Relaxed structures from a DFT study of the aqueous cleavage of the Si-O bond of SiF3-OAs(OH)2 (a cluster model of arsenic-doped oxide) by OH⁻; 3 further explicit waters

They can include metastable forms and fragments. Learned potentials proposed many of the starting structures.

The reactants' complex (1 As, 3 F, 9 H, 7 O and 1 Si atoms, charge -1, singlet), relaxed in B3LYP-D4 in a continuum of water:
21
pbc="F F F"
O 1.961 -0.432 -0.513
As 1.601 -1.612 0.661
O 0.755 -0.673 1.972
O -0.079 -2.247 -0.15
Si -1.524 -2.385 0.451
F -1.591 -3.152 1.851
F -2.295 -1.009 0.709
F -2.489 -3.207 -0.519
O 2.35 2.133 0.047
O 0.168 0.327 -2.313
O -1.795 1.516 -0.856
O -0.094 1.864 1.325
H 2.271 1.152 -0.14
H 0.419 0.218 1.679
H 3.098 2.217 0.656
H -0.145 -0.473 -2.759
H 0.829 0.002 -1.631
H -1.12 1.061 -1.424
H -2.355 0.797 -0.523
H 0.762 2.11 0.903
H -0.727 1.793 0.572

The products' complex (1 As, 3 F, 9 H, 7 O and 1 Si atoms, charge -1, singlet), relaxed in B3LYP-D4 in a continuum of water:
21
pbc="F F F"
O -2.048 0.907 -1.008
As -1.238 1.286 -2.628
O 0.214 2.025 -1.888
O -0.638 -0.367 -3.016
Si -0.149 0.129 2.266
F 0.164 -1.422 2.915
F -0.922 0.522 3.665
F -0.45 1.701 1.685
O 0.409 -1.804 -0.913
O 1.499 0.432 2.119
O -1.02 -0.573 1.03
O 2.035 0.441 -0.649
H -2.976 0.663 -1.163
H 1.94 0.545 0.323
H -0.132 -1.541 -0.128
H 0.829 1.401 -1.408
H 2.05 -0.3 2.437
H -1.392 0.046 0.355
H -0.267 -0.866 -2.243
H 1.665 -0.451 -0.818
H 0.428 -2.772 -0.932

An intermediate (1 As, 3 F, 9 H, 7 O and 1 Si atoms, charge -1, singlet), relaxed in B3LYP-D4 in a continuum of water:
21
pbc="F F F"
O 1.356 0.232 -2.022
As 2.249 -0.87 -0.912
O 1.559 -2.472 -1.405
O 1.138 -0.685 0.532
Si 1.078 0.577 1.618
F -0.363 -0.04 2.261
F 2.548 1.241 1.014
F 1.808 0.37 3.075
O -2.046 2.04 -0.141
O -1.367 0.008 -1.894
O -1.019 -2.163 -0.198
O 0.286 2.022 1.298
H 0.363 0.139 -1.97
H 0.608 -2.557 -1.176
H -1.247 2.044 0.44
H -1.656 0.735 -1.292
H -1.425 -0.8 -1.34
H -0.382 -1.64 0.342
H -1.564 -2.668 0.423
H -2.78 1.79 0.442
H 0.856 2.697 0.904

An intermediate (1 As, 3 F, 9 H, 7 O and 1 Si atoms, charge -1, singlet), relaxed in B3LYP-D4 in a continuum of water:
21
pbc="F F F"
O 1.306 0.411 -1.589
As 2.066 -0.487 -0.377
O 1.693 -2.196 -0.888
O 0.451 -0.478 0.979
Si 0.134 0.679 2.183
F -1.39 -0.019 2.444
F 1.675 1.316 1.921
F 0.549 0.325 3.728
O 0.248 2.846 -0.879
O -0.978 -0.622 -2.473
O -1.469 -1.851 -0.121
O -0.534 2.162 1.811
H -0.1 -0.224 -2.197
H 0.92 -2.221 -1.481
H -0.039 2.706 0.045
H -0.777 -1.174 -3.244
H -1.35 -1.501 -1.045
H -0.319 -1.046 0.63
H -1.237 -2.791 -0.17
H 0.651 1.981 -1.137
H -1.501 2.183 1.86

An intermediate (1 As, 3 F, 9 H, 7 O and 1 Si atoms, charge -1, singlet), relaxed in B3LYP-D4 in a continuum of water:
21
pbc="F F F"
O -0.941 1.188 -0.536
As -0.283 0.473 -1.972
O -1.07 -1.199 -1.735
O 1.388 -0.012 -1.312
Si 2.133 -0.047 0.142
F 2.411 -1.454 0.926
F 2.451 1.377 0.883
F 3.679 -0.089 -0.499
O -3.086 0.059 0.718
O 0.519 -0.014 1.095
O -0.938 -2.195 0.779
O 0.34 3.513 0.143
H -0.168 2.712 -0.146
H -2.345 0.485 0.217
H -2.714 -0.798 0.98
H 0.06 -0.906 1.123
H -0.161 0.572 0.552
H -0.533 -3.073 0.832
H -0.998 -1.98 -0.188
H -0.897 -1.753 -2.515
H 1.154 3.14 0.515

An intermediate (1 As, 3 F, 9 H, 7 O and 1 Si atoms, charge -1, singlet), relaxed in B3LYP-D4 in a continuum of water:
21
pbc="F F F"
O 0.109 -2.324 -0.055
As 1.164 -1.675 -1.465
O 2.014 -0.481 -0.392
O -0.032 -0.598 -2.173
Si -0.997 0.778 -1.659
F -0.761 1.6 -3.12
F -2.393 0.025 -2.272
F -1.965 2.032 -1.023
O -0.575 0.913 2.298
O 0.417 1.488 -0.892
O -1.423 -0.155 0.011
O 1.75 -0.534 2.331
H -0.284 -3.173 -0.316
H 1.882 -0.624 1.354
H -0.334 1.85 2.234
H 1.5 0.385 -0.478
H 0.203 2.225 -0.304
H -1.131 0.321 0.843
H -0.986 -1.049 0.062
H 1.554 -1.431 2.641
H 0.288 0.429 2.373

An intermediate (1 As, 3 F, 9 H, 7 O and 1 Si atoms, charge -1, singlet), relaxed in B3LYP-D4 in a continuum of water:
21
pbc="F F F"
O -0.607 -2.845 0.041
As 0.616 -1.829 0.854
O 1.61 -1.296 -0.566
O -0.47 -0.303 0.848
Si -1.555 0.506 -0.664
F -2.493 1.28 -1.836
F -2.667 0.898 0.564
F -0.681 1.906 -0.299
O -2.301 -1.065 -0.865
O -0.295 0.033 -1.784
O 1.091 1.336 2.282
O 3.137 0.752 0.545
H -1.309 -2.259 -0.386
H 0.984 -0.784 -1.168
H -3.126 -1.144 -0.365
H 0.005 0.396 1.386
H -0.64 -0.555 -2.472
H 1.876 1.239 1.686
H 0.865 2.278 2.256
H 2.658 0.029 0.072
H 3.303 1.427 -0.13

An intermediate (1 As, 3 F, 9 H, 7 O and 1 Si atoms, charge -1, singlet), relaxed in B3LYP-D4 in a continuum of water:
21
pbc="F F F"
O -0.076 -1.902 1.718
As 1.313 -0.803 2.099
O 1.998 -0.541 0.545
O 0.117 0.791 2.037
Si -0.971 1.48 0.648
F -1.823 2.164 -0.634
F -2.19 1.815 1.769
F -0.219 2.959 0.997
O -1.563 -0.129 0.365
O 0.417 1.113 -0.515
O -0.134 -0.262 -2.708
O 1.353 -2.184 -1.482
H -0.698 -1.403 1.118
H 1.133 0.464 -0.127
H -2.462 -0.242 0.704
H 0.545 1.51 2.532
H 0.134 0.694 -1.381
H 0.337 0.048 -3.496
H 0.395 -1.031 -2.37
H 1.593 -1.637 -0.683
H 0.802 -2.902 -1.135
